Relaxed surfaces of Zr5S4O6 (I4/mmm)

Miller indices refer to the conventional cell with roughly a = 3.6 Å, c = 30.5 Å. A slab's termination, or an adsorbate's site, needn't be the most stable one. Unless it was free, the lattice is the bulk crystal's, which may come from another functional.

A (001) slab (6 O, 4 S and 5 Zr atoms), relaxed in r2SCAN with the first 5 atoms held:
15
Lattice="3.5995 0 0 0 3.5995 0 0 0 28.6602" pbc="T T F"
S 1.8 1.8 12.235
S 0 0 13.876
Zr 1.8 1.8 14.994
O 1.8 0 16.253
O 0 1.8 16.253
S 0 0 7.389
Zr 1.8 1.8 8.626
O 1.8 0 9.869
O 0 1.8 9.869
Zr 0 0 11.114
Zr 0 0 17.519
O 1.8 0 18.78
O 0 1.8 18.78
Zr 1.8 1.8 20.032
S 0 0 21.27

A (101) slab (18 O, 12 S and 15 Zr atoms), relaxed in r2SCAN:
45
Lattice="3.5995 0 0 -1.7998 15.4067 0 0 0 25.4289" pbc="T T F"
O 0 2.637 6.931
O 0 8.885 7.721
Zr 1.8 3.026 7.768
S 1.8 5.634 7.992
Zr 1.8 9.271 8.531
S 1.8 11.849 8.679
O 1.8 1.368 9.025
O 0 14.303 9.037
Zr 1.8 15.31 9.291
S 0 3.632 9.729
Zr 0 6.264 9.863
O 1.8 7.652 9.914
S 0 9.954 10.481
Zr 0 12.623 10.513
O 1.8 13.914 10.794
O 0 1.011 11.005
Zr 1.8 2.344 11.255
S 1.8 5.072 11.551
O 0 7.374 11.784
Zr 1.8 8.615 11.973
S 1.8 11.385 12.326
O 0 13.727 12.602
Zr 1.8 14.986 12.714
O 1.8 0.839 12.826
S 0 3.181 13.103
Zr 0 5.951 13.456
O 1.8 7.192 13.645
S 0 9.494 13.878
Zr 0 12.221 14.174
O 1.8 13.554 14.424
O 0 0.652 14.635
Zr 1.8 1.943 14.916
S 1.8 4.612 14.948
O 0 6.914 15.515
Zr 1.8 8.302 15.566
S 1.8 10.934 15.7
Zr 1.8 14.662 16.138
O 1.8 0.262 16.392
O 0 13.197 16.404
S 0 2.717 16.75
Zr 0 5.295 16.898
S 0 8.931 17.437
O 1.8 5.68 17.708
Zr 0 11.539 17.661
O 1.8 11.929 18.498

A (103) slab (18 O, 12 S and 15 Zr atoms), relaxed in r2SCAN:
45
Lattice="3.5995 0 0 -1.7998 16.2259 0 0 0 26.1537" pbc="T T F"
S 0 3.129 7.527
O 1.8 6.281 7.812
O 0 0.403 8.406
Zr 0 5.621 8.422
Zr 1.8 1.706 8.873
O 0 13.735 9.269
S 0 9.497 9.572
Zr 1.8 15.025 9.683
S 1.8 4.23 9.936
O 0 16.166 10.156
O 0 6.675 10.3
Zr 0 12.082 10.608
Zr 1.8 7.972 10.9
O 1.8 13.098 10.92
S 0 2.159 10.975
Zr 0 4.857 11.839
O 1.8 15.519 11.766
S 1.8 10.432 11.912
Zr 1.8 0.577 12.214
O 1.8 6.057 12.181
O 0 12.668 12.647
S 0 8.259 12.942
Zr 1.8 13.83 13.077
S 1.8 3.175 13.212
O 0 14.992 13.507
Zr 0 10.857 13.939
O 0 5.378 13.973
S 0 1.003 14.241
Zr 1.8 6.578 14.314
O 1.8 12.141 14.388
S 1.8 9.276 15.179
O 1.8 14.563 15.234
Zr 0 3.462 15.253
Zr 0 15.579 15.545
O 1.8 4.76 15.854
O 0 11.495 15.997
S 0 7.205 16.218
Zr 1.8 12.636 16.471
S 1.8 1.938 16.582
O 0 13.926 16.885
Zr 0 9.729 17.28
Zr 1.8 5.813 17.731
O 1.8 11.032 17.747
O 0 5.153 18.341
S 1.8 8.306 18.627

A (105) slab (24 O, 16 S and 20 Zr atoms), relaxed in r2SCAN:
60
Lattice="3.5995 0 0 -1.7998 17.7512 0 0 0 26.8209" pbc="T T F"
S 0 3.077 7.483
S 0 10.376 7.614
O 0 0.109 7.8
O 0 7.407 7.956
O 0 14.815 8.135
Zr 1.8 1.331 8.479
Zr 1.8 8.625 8.595
Zr 1.8 16.004 8.731
Zr 0 5.562 8.983
Zr 0 12.867 9.127
O 0 17.055 9.427
O 1.8 6.523 9.474
O 1.8 13.778 9.562
S 1.8 3.637 9.925
S 1.8 10.925 10.074
S 0 1.309 10.613
S 0 8.602 10.732
O 1.8 16.028 10.869
O 0 5.705 11.099
O 0 13.041 11.232
Zr 0 17.199 11.542
Zr 1.8 6.768 11.745
Zr 1.8 14.119 11.902
Zr 0 3.681 12
Zr 0 10.968 12.126
O 0 15.215 12.495
O 1.8 4.784 12.639
O 1.8 12.101 12.788
S 1.8 1.806 12.986
S 1.8 9.141 13.139
S 1.8 17.237 13.682
S 0 6.822 13.835
O 1.8 14.278 14.033
O 0 3.844 14.182
O 0 11.164 14.326
Zr 0 15.411 14.695
Zr 1.8 4.946 14.821
Zr 1.8 12.26 14.919
Zr 0 1.859 15.076
Zr 0 9.18 15.279
O 0 13.337 15.589
O 1.8 2.923 15.722
O 1.8 10.351 15.952
S 1.8 0.025 16.089
S 1.8 7.319 16.208
S 1.8 15.454 16.747
S 0 4.99 16.896
O 0 2.105 17.347
O 1.8 12.601 17.259
O 0 9.324 17.394
Zr 0 13.511 17.694
Zr 1.8 3.065 17.837
Zr 1.8 10.375 18.09
Zr 0 0.002 18.225
Zr 0 7.297 18.342
O 0 11.563 18.686
O 1.8 1.221 18.865
O 1.8 8.519 19.021
S 0 16.003 19.207
S 1.8 5.551 19.338
